Relaxed surfaces of TeSb2Ba4 (I-42d)

Miller indices refer to the conventional cell with roughly a = 10.4 Å, c = 10.4 Å. A slab's termination, or an adsorbate's site, needn't be the most stable one. Unless it was free, the lattice is the bulk crystal's, which may come from another functional.

A (100) slab (16 Ba, 8 Sb and 4 Te atoms), relaxed in r2SCAN+rVV10:
28
Lattice="10.4544 0 0 0 10.4205 0 0 0 26.2544" pbc="T T F"
Te 4.854 7.683 7.897
Ba 3.968 0.497 8.675
Ba 1.71 6.859 8.671
Sb 2.552 3.636 9.408
Ba 5.809 4.68 9.545
Ba 9.728 3.208 9.981
Sb 6.775 1.346 10.438
Sb 9.098 6.47 10.486
Ba 6.047 8.362 10.992
Sb 2.592 9.1 11.596
Ba 9.632 9.719 11.579
Ba 3.336 1.963 12.361
Ba 1.838 5.767 12.416
Te 5.232 5.241 12.969
Te 0.005 2.575 13.286
Ba 7.066 2.048 13.838
Ba 8.563 5.852 13.894
Ba 4.404 8.517 14.676
Sb 7.82 9.135 14.658
Ba 0.82 9.874 15.263
Sb 3.871 1.345 15.769
Sb 1.548 6.47 15.817
Ba 4.501 4.607 16.274
Ba 0.582 3.135 16.709
Sb 7.779 4.179 16.846
Ba 6.937 0.956 17.583
Ba 9.195 7.319 17.58
Te 10.082 0.133 18.357

A (100) slab (16 Ba, 8 Sb and 4 Te atoms), relaxed in r2SCAN+rVV10 with the first 11 atoms held:
28
Lattice="10.4544 0 0 0 10.4205 0 0 0 25.757" pbc="T T F"
Te 0 2.605 11.281
Te 5.227 5.21 11.281
Ba 7.074 2.004 12.051
Ba 8.608 5.812 12.051
Sb 7.841 9.118 12.63
Ba 4.457 8.417 13.127
Ba 0.77 9.819 13.127
Sb 3.878 1.303 13.894
Sb 1.349 6.513 13.894
Ba 0.77 3.207 14.662
Ba 4.457 4.609 14.662
Ba 9.699 3.212 8.091
Ba 5.982 4.603 8.091
Sb 6.876 1.448 8.577
Sb 8.806 6.367 8.577
Ba 5.976 8.636 9.466
Ba 9.706 9.6 9.466
Sb 2.614 9.118 10.017
Ba 3.39 1.886 10.621
Ba 1.837 5.929 10.621
Sb 7.841 3.908 14.814
Ba 7.187 0.698 15.743
Ba 8.494 7.118 15.743
Te 5.288 8.273 16.55
Te 10.394 9.963 16.55
Ba 3.059 0.713 17.197
Ba 2.168 7.103 17.197
Sb 2.614 3.908 17.457

A (211) slab (24 Ba, 12 Sb and 6 Te atoms), relaxed in r2SCAN+rVV10 with the first 16 atoms held:
42
Lattice="9.044 0 0 -0.0391 14.7608 0 0 0 28.5419" pbc="T T F"
Ba 1.225 9.126 12.11
Ba 5.668 11.204 12.166
Ba 7.188 6.43 12.417
Ba 2.644 13.812 12.416
Sb 9.005 12.014 13.61
Sb 4.541 8.324 13.679
Te 1.52 1.867 14.178
Sb 6.062 3.682 14.16
Ba 2.745 5.442 14.246
Ba 7.205 0.14 14.298
Te 0 7.404 15.244
Sb 4.483 12.969 15.261
Ba 6.992 10.218 15.749
Ba 2.47 10.22 15.752
Ba 4.266 1.754 16.376
Ba 8.709 3.832 16.431
Ba 2.894 3.83 8.183
Ba 8.4 6.624 8.366
Ba 4.185 13.698 8.396
Sb 5.93 4.717 9.341
Sb 1.781 0.903 9.371
Te 7.464 9.316 9.931
Sb 2.974 11.072 9.9
Ba 8.935 12.624 10.001
Ba 4.25 7.793 10.091
Sb 1.493 5.616 10.75
Te 6.118 14.639 10.956
Ba 8.463 2.714 11.169
Ba 4.082 2.726 11.594
Ba 5.726 6.471 16.775
Ba 1.128 13.693 17.191
Sb 3.005 4.599 17.79
Sb 7.562 1.05 17.961
Te 4.497 9.374 18.354
Ba 1.394 7.541 18.512
Sb 8.886 10.771 18.521
Ba 5.709 12.901 18.554
Te 3.299 0.378 19.592
Sb 7.79 5.597 19.582
Ba 5.47 3.104 19.825
Ba 0.91 2.795 19.871
Ba 6.982 8.783 20.404

A (112) slab (24 Ba, 12 Sb and 6 Te atoms), relaxed in r2SCAN+rVV10 with the first 18 atoms held:
42
Lattice="9.044 0 0 0 14.7848 0 0 0 28.2202" pbc="T T F"
Ba 5.645 8.154 11.803
Ba 1.123 10.327 11.803
Ba 2.706 5.546 12.159
Ba 7.228 12.935 12.159
Te 9.005 7.392 13.358
Te 4.483 11.089 13.358
Sb 5.964 0.894 13.907
Sb 1.442 2.802 13.907
Ba 7.149 4.458 13.93
Ba 2.627 14.024 13.93
Sb 4.502 6.498 14.938
Sb 9.024 11.983 14.938
Ba 2.43 9.242 15.54
Ba 6.952 9.239 15.54
Ba 8.647 0.761 16.061
Ba 4.125 2.935 16.061
Ba 1.186 5.543 16.418
Ba 5.708 12.939 16.418
Ba 4.221 5.752 8.189
Ba 8.743 12.729 8.189
Te 1.68 3.891 9.175
Te 6.202 14.59 9.175
Ba 8.833 6.845 9.591
Ba 4.311 11.636 9.591
Sb 2.91 8.352 9.733
Sb 7.432 10.129 9.733
Sb 6.114 4.742 10.712
Sb 1.592 13.739 10.712
Ba 3.992 1.764 10.908
Ba 8.514 1.932 10.908
Te 3.009 0.091 17.699
Te 7.531 3.605 17.699
Ba 5.77 6.53 18.138
Ba 1.248 11.951 18.138
Sb 8.83 8.526 18.319
Sb 4.308 9.955 18.319
Sb 3.193 4.485 19.34
Sb 7.715 13.996 19.34
Ba 5.393 1.709 19.595
Ba 0.871 1.987 19.595
Ba 2.378 7.721 20.112
Ba 6.9 10.76 20.112

A (321) slab (32 Ba, 16 Sb and 8 Te atoms), relaxed in r2SCAN+rVV10 with the first 27 atoms held:
56
Lattice="9.044 0 0 -3.0799 22.5405 0 0 0 28.5802" pbc="T T F"
Ba -1.895 18.921 12.091
Te 0 4.849 12.258
Ba 1.186 21.627 12.3
Ba 8.709 1.116 12.747
Ba 7.166 12.389 12.747
Te 1.481 14.107 12.956
Ba 2.47 7.517 13.289
Ba 6.992 7.516 13.286
Sb 4.483 10.31 13.328
Sb 6.023 15.893 13.283
Ba 5.685 3.629 13.487
Ba 2.706 17.605 13.7
Sb 4.502 20.542 13.688
Sb 3.002 1.638 14.319
Ba 1.146 10.874 14.884
Ba 4.227 13.58 15.093
Te -0.039 19.343 15.051
Ba 1.163 4.342 15.54
Ba -0.374 15.61 15.541
Te 4.522 6.061 15.749
Sb 7.524 2.264 16.121
Sb 0.019 7.847 16.076
Ba -2.092 22.01 16.079
Ba 2.43 22.011 16.083
Ba 5.645 18.123 16.28
Ba 5.747 9.558 16.493
Sb -1.501 12.496 16.481
Ba -0.369 19.826 8.222
Sb 6.136 17.94 8.884
Ba 7.122 4.382 9.565
Te 5.629 12.828 9.605
Ba 4.237 20.638 9.949
Ba 6.036 9.41 10.147
Te -1.593 22.235 10.222
Ba -0.876 15.613 10.329
Ba 4.014 15.844 10.333
Sb 5.992 1.453 10.568
Sb 1.453 18.344 10.575
Ba 2.88 3.029 10.868
Sb 4.7 6.125 10.942
Ba 2.589 11.664 10.911
Sb 0.002 9.687 11.681
Sb 2.971 15.982 17.099
Ba 3.995 2.636 17.691
Ba 7.42 5.429 17.793
Te 3.209 11.272 18.04
Ba 1.356 18.787 18.24
Ba 2.424 7.557 18.257
Te 4.471 20.654 18.489
Ba 0.86 13.784 18.692
Ba 5.451 14.138 18.724
Sb -1.298 16.654 18.937
Sb -0.144 22.048 18.914
Sb 1.414 4.472 19.09
Ba -0.029 1.429 19.253
Ba -2.067 19.632 20.324

A (213) slab (32 Ba, 16 Sb and 8 Te atoms), relaxed in r2SCAN+rVV10 with the first 27 atoms held:
56
Lattice="9.044 0 0 -3.0016 22.5824 0 0 0 28.4897" pbc="T T F"
Ba 2.706 3.263 12.083
Ba 5.645 5.891 12.225
Sb 1.501 11.737 12.204
Ba 1.123 8.026 12.635
Ba -0.374 19.317 12.633
Sb 2.963 20.948 12.923
Sb 6.023 17.123 13.238
Sb 1.442 0.239 13.283
Ba -0.571 14.318 13.313
Ba 3.951 14.315 13.312
Ba 7.228 10.52 13.476
Ba 7.149 1.86 13.617
Te -0.039 4.85 13.609
Te 4.483 8.48 14.306
Ba 2.706 17.783 14.871
Sb 4.502 3.674 14.992
Ba 5.645 20.411 15.013
Ba 2.627 11.255 15.421
Ba 1.123 22.545 15.423
Sb 5.964 12.885 15.711
Sb -0.02 9.06 16.026
Ba 2.43 6.255 16.101
Ba 6.952 6.252 16.1
Sb 1.442 14.758 16.071
Ba 1.186 2.457 16.265
Ba -1.895 16.38 16.405
Te -0.039 19.37 16.397
Ba 4.154 4.236 8.209
Te 1.618 2.241 8.875
Ba -0.355 11.138 9.553
Sb -1.803 19.719 9.576
Ba -0.236 5.059 9.866
Ba -1.464 16.412 10.078
Sb 2.91 6.551 10.203
Ba 8.536 0.029 10.38
Ba 0.706 22.412 10.388
Sb 6.039 2.697 10.453
Sb 7.392 8.313 10.605
Ba 4.264 9.814 10.769
Te 6.204 13.004 10.818
Ba 4.167 18.614 10.832
Te 1.551 16.517 11.687
Te 7.497 0.288 17.094
Ba 5.447 9.577 17.618
Ba -0.263 12.297 17.602
Sb 4.7 18.202 17.93
Ba 5.849 3.171 18.199
Ba 3.906 14.54 18.184
Sb -0.041 4.905 18.394
Ba 2.373 20.598 18.63
Ba -2.13 20.911 18.688
Sb 3.227 0.825 18.861
Sb 4.381 6.527 18.881
Te 2.778 11.334 19.038
Ba 1.281 8.14 19.179
Ba 2.454 3.921 20.207

A (001) slab (32 Ba, 16 Sb and 8 Te atoms), relaxed in r2SCAN+rVV10 with the first 18 atoms held:
56
Lattice="10.4544 0 0 0 20.9089 0 0 0 26.2205" pbc="T T F"
Sb 2.614 1.349 11.808
Sb 7.841 9.106 11.808
Sb 2.614 11.803 11.808
Sb 7.841 19.56 11.808
Ba 9.685 1.846 12.509
Ba 0.77 8.608 12.509
Ba 9.685 12.301 12.509
Ba 0.77 19.062 12.509
Te 0 5.227 13.11
Te 0 15.682 13.11
Ba 3.381 4.457 13.712
Ba 7.074 5.997 13.712
Ba 3.381 14.912 13.712
Ba 7.074 16.451 13.712
Sb 6.576 2.614 14.413
Sb 3.878 7.841 14.413
Sb 6.576 13.068 14.413
Sb 3.878 18.295 14.413
Te 5.227 0 8.144
Ba 1.961 0.464 8.567
Ba 8.494 20.444 8.567
Ba 8.689 9.738 8.669
Ba 1.766 11.171 8.669
Sb 9.545 2.688 9.154
Sb 1.106 7.925 9.161
Sb 9.348 12.984 9.161
Sb 0.909 18.221 9.154
Ba 1.929 4.466 9.937
Ba 8.525 16.443 9.937
Ba 8.623 5.79 9.958
Ba 1.831 15.119 9.958
Te 5.258 5.283 10.68
Te 5.196 15.626 10.68
Ba 5.955 1.89 10.957
Ba 4.5 19.019 10.957
Ba 4.421 8.494 11.142
Ba 6.034 12.415 11.142
Ba 7.181 9.628 15.098
Ba 3.273 11.281 15.098
Ba 3.325 0.714 15.234
Ba 7.129 20.195 15.234
Te 0 10.454 15.505
Te 0 0 15.557
Ba 0.571 7.069 16.239
Ba 9.883 13.84 16.239
Ba 9.714 3.303 16.314
Ba 0.74 17.606 16.314
Sb 2.516 4.296 17.048
Sb 7.938 16.613 17.048
Sb 7.767 6.343 17.06
Sb 2.688 14.566 17.06
Ba 5.696 3.224 17.64
Ba 4.538 6.957 17.559
Ba 5.916 13.952 17.559
Ba 4.758 17.685 17.64
Te 5.227 0 18.077

A (301) slab (32 Ba, 16 Sb and 8 Te atoms), relaxed in r2SCAN+rVV10 with the first 24 atoms held:
56
Lattice="10.4544 0 0 -5.2272 16.4817 0 0 0 28.0989" pbc="T T F"
Sb 1.349 8.663 11.523
Ba -3.381 13.525 11.842
Sb 7.841 0.85 12.803
Te 0 13.198 12.763
Ba 4.457 7.101 12.855
Ba -1.846 9.913 13.05
Ba 0.77 1.673 13.052
Sb 3.878 3.722 13.176
Ba 0.77 5.771 13.3
Ba 3.381 14.013 13.302
Ba 4.457 0.343 13.497
Sb 7.841 6.594 13.549
Te 5.227 10.728 13.589
Ba 1.846 10.401 14.51
Sb -3.878 15.262 14.828
Ba 7.074 3.642 15.147
Te 0 3.316 16.068
Sb 2.614 7.449 16.108
Ba -0.77 13.7 16.16
Ba 8.608 0.03 16.355
Ba 5.997 8.272 16.357
Sb -1.349 10.321 16.481
Ba 3.381 4.13 16.607
Ba 5.997 12.37 16.605
Ba -3.823 13.708 8.076
Sb 6.495 2.021 8.423
Ba 1.952 6.798 8.88
Ba 9.451 0.754 9.503
Te 5.135 6.635 9.472
Sb -2.551 10.863 9.516
Ba 3.501 3.007 9.637
Sb 3.694 13.52 9.726
Ba 0.712 11.588 9.915
Ba 0.68 15.689 9.935
Te 0.07 4.323 10.105
Ba -2.023 7.402 10.112
Sb -2.821 16.324 10.133
Ba 4.657 10.216 10.233
Ba 7.039 3.787 11.19
Te 5.193 0.821 16.857
Ba -0.745 6.89 16.915
Sb 2.599 13.192 16.966
Sb 6.672 5.442 18.136
Ba 1.847 0.488 18.218
Ba 1.763 10.082 18.321
Sb -2.391 13.746 19.324
Te 4.992 10.111 19.373
Ba 0.826 15.028 19.41
Ba -0.514 3.902 19.623
Ba 3.6 6.65 19.737
Sb 8.881 0.486 19.796
Ba 5.978 2.632 19.76
Ba -2.155 10.284 19.811
Sb 2.75 3.366 19.911
Ba 4.808 13.69 20.117
Te 0.214 7.67 20.171

A (310) slab (32 Ba, 16 Sb and 8 Te atoms), relaxed in r2SCAN+rVV10 with the first 22 atoms held:
56
Lattice="10.4205 0 0 -5.2103 16.5299 0 0 0 28.1662" pbc="T T F"
Te 0 3.306 11.659
Ba 3.207 5.301 11.806
Ba 0.601 13.563 11.804
Ba 4.609 16.385 11.998
Sb 6.513 6.212 12.112
Sb -1.303 10.371 12.059
Ba 2.004 10.064 12.97
Te -2.605 14.877 13.312
Ba 7.214 3.16 13.654
Sb 1.303 7.012 14.512
Sb 3.908 2.853 14.565
Ba 4.609 13.369 14.626
Ba -2.004 7.923 14.819
Ba 0.601 16.191 14.82
Te 5.21 9.918 14.965
Ba 0.601 3.645 15.11
Ba -2.004 11.913 15.112
Ba 4.609 6.467 15.304
Sb 9.118 0.453 15.365
Sb 1.303 12.824 15.418
Ba 2.004 0.146 16.276
Te 7.815 4.959 16.618
Ba 4.306 0.196 8.035
Sb -1.455 6.07 8.068
Sb 6.248 10.326 8.116
Ba 0.8 3.398 8.216
Ba 5.596 6.894 8.286
Te 0.225 13.244 8.284
Ba -0.978 9.577 8.44
Ba 3.091 11.03 8.487
Ba 3.149 15.098 8.779
Sb 4.063 3.58 8.854
Sb -4.116 16.397 8.912
Ba 7.296 3.594 9.762
Ba -3.196 13.102 9.927
Te 2.545 8.201 10.088
Sb 6.51 0.387 11.174
Ba -0.609 6.791 11.256
Sb 3.938 12.811 11.329
Ba 3.155 1.34 11.514
Ba 5.821 9.571 11.487
Ba 2.015 9.737 16.993
Ba 4.411 3.486 17.93
Sb -1.391 9.305 18.028
Sb -3.708 13.794 18.024
Ba 3.218 14.47 18.041
Ba 0.816 6.252 18.097
Ba 8.428 2.044 18.177
Ba 5.679 10.479 18.449
Te 5.467 0.055 18.578
Sb 4.097 7.079 18.642
Ba -0.413 12.623 18.675
Sb 1.221 2.682 18.764
Ba 7.248 6.8 19.38
Te 2.683 11.696 19.75
Ba -2.798 16.358 20.097
